Relaxed crystal structures

MnSeO4 (Cmcm), relaxed in r2SCAN+rVV10:
{"group": "Cmcm", "cell": {"a": 5.569, "b": 8.262, "c": 6.675}, "sites": [["Mn", "4a", 0, 0, 0], ["Se", "4c", 0, 0.3562, 0.25], ["O", "8f", 0, 0.2493, 0.0444], ["O", "8g", 0.2445, 0.4741, 0.25]]}

TcO(SeO3) (C2/m), relaxed in r2SCAN+rVV10:
{"group": "C2/m", "cell": {"a": 9.589, "b": 8.561, "c": 3.776, "beta": 106.86}, "sites": [["Tc", "4g", 0, 0.1898, 0], ["Se", "4i", 0.3338, 0, 0.1592], ["O", "4h", 0, 0.1928, 0.5], ["O", "4i", 0.1472, 0, 0.1026], ["O", "8j", 0.3419, 0.149, 0.8609]]}

TcSe2O6 (Imm2), relaxed in r2SCAN+rVV10:
{"group": "Imm2", "cell": {"a": 5.49, "b": 11.339, "c": 3.792}, "sites": [["Tc", "2a", 0, 0, 0], ["Se", "4d", 0, 0.3581, 0.7691], ["O", "2a", 0, 0, 0.4961], ["O", "2b", 0, 0.5, 0.9689], ["O", "8e", 0.2613, 0.1304, -0.0154]]}

TcO(SeO3) (C2/m), no spin, relaxed in r2SCAN+rVV10:
{"group": "C2/m", "cell": {"a": 9.896, "b": 8.099, "c": 3.734, "beta": 106.55}, "sites": [["Tc", "4g", 0, 0.1645, 0], ["Se", "4i", 0.3441, 0, 0.16], ["O", "4h", 0, 0.1699, 0.5], ["O", "4i", 0.1642, 0, 0.1304], ["O", "8j", 0.349, 0.1578, 0.8593]]}

RuO(SeO3) (C2/m), relaxed in r2SCAN+rVV10:
{"group": "C2/m", "cell": {"a": 9.338, "b": 8.717, "c": 3.677, "beta": 106.01}, "sites": [["Ru", "4g", 0, 0.1862, 0], ["Se", "4i", 0.3367, 0, 0.1515], ["O", "4h", 0, 0.1879, 0.5], ["O", "4i", 0.1429, 0, 0.0988], ["O", "8j", 0.3392, 0.1498, 0.8544]]}

RuO(SeO3) (C2/m), relaxed in HSE06+D3:
{"group": "C2/m", "cell": {"a": 9.321, "b": 8.641, "c": 3.666, "beta": 105.57}, "sites": [["Ru", "4g", 0, 0.1865, 0], ["Se", "4i", 0.335, 0, 0.1541], ["O", "4h", 0, 0.1884, 0.5], ["O", "4i", 0.1428, 0, 0.0951], ["O", "8j", 0.3411, 0.1491, 0.8605]]}

MnSeO4 (C2/m), relaxed in r2SCAN+rVV10:
{"group": "C2/m", "cell": {"a": 9.312, "b": 8.179, "c": 3.59, "beta": 106.96}, "sites": [["Mn", "4g", 0, 0.1909, 0], ["Se", "4i", 0.3329, 0, 0.1696], ["O", "4h", 0, 0.1958, 0.5], ["O", "4i", 0.1402, 0, 0.1013], ["O", "8j", 0.3429, 0.1555, 0.8542]]}

TcO(SeO3) (P21/m), relaxed in r2SCAN+rVV10:
{"group": "P2_1/m", "cell": {"a": 4.545, "b": 6.342, "c": 5.075, "beta": 92.44}, "sites": [["Tc", "2a", 0, 0, 0], ["Se", "2e", 0.5415, 0.25, 0.4104], ["O", "2e", 0.2561, 0.25, 0.1327], ["O", "2e", 0.8309, 0.25, 0.8207], ["O", "4f", 0.733, 0.0385, 0.3059]]}

RuSe2O6 (Imm2), relaxed in r2SCAN+rVV10:
{"group": "Imm2", "cell": {"a": 5.469, "b": 11.548, "c": 3.688}, "sites": [["Ru", "2a", 0, 0, 0], ["Se", "4d", 0, 0.3594, 0.7693], ["O", "2a", 0, 0, 0.497], ["O", "2b", 0, 0.5, 0.971], ["O", "8e", 0.2552, 0.1318, -0.0132]]}

CuSeO4 (P21/m), relaxed in r2SCAN+rVV10:
{"group": "P2_1/m", "cell": {"a": 4.697, "b": 6.451, "c": 5.018, "beta": 110.35}, "sites": [["Cu", "2a", 0, 0, 0], ["Se", "2e", 0.3619, 0.25, 0.6643], ["O", "2e", 0.2813, 0.25, 0.3205], ["O", "2e", 0.7468, 0.25, 0.8201], ["O", "4f", 0.2398, 0.0349, 0.7631]]}
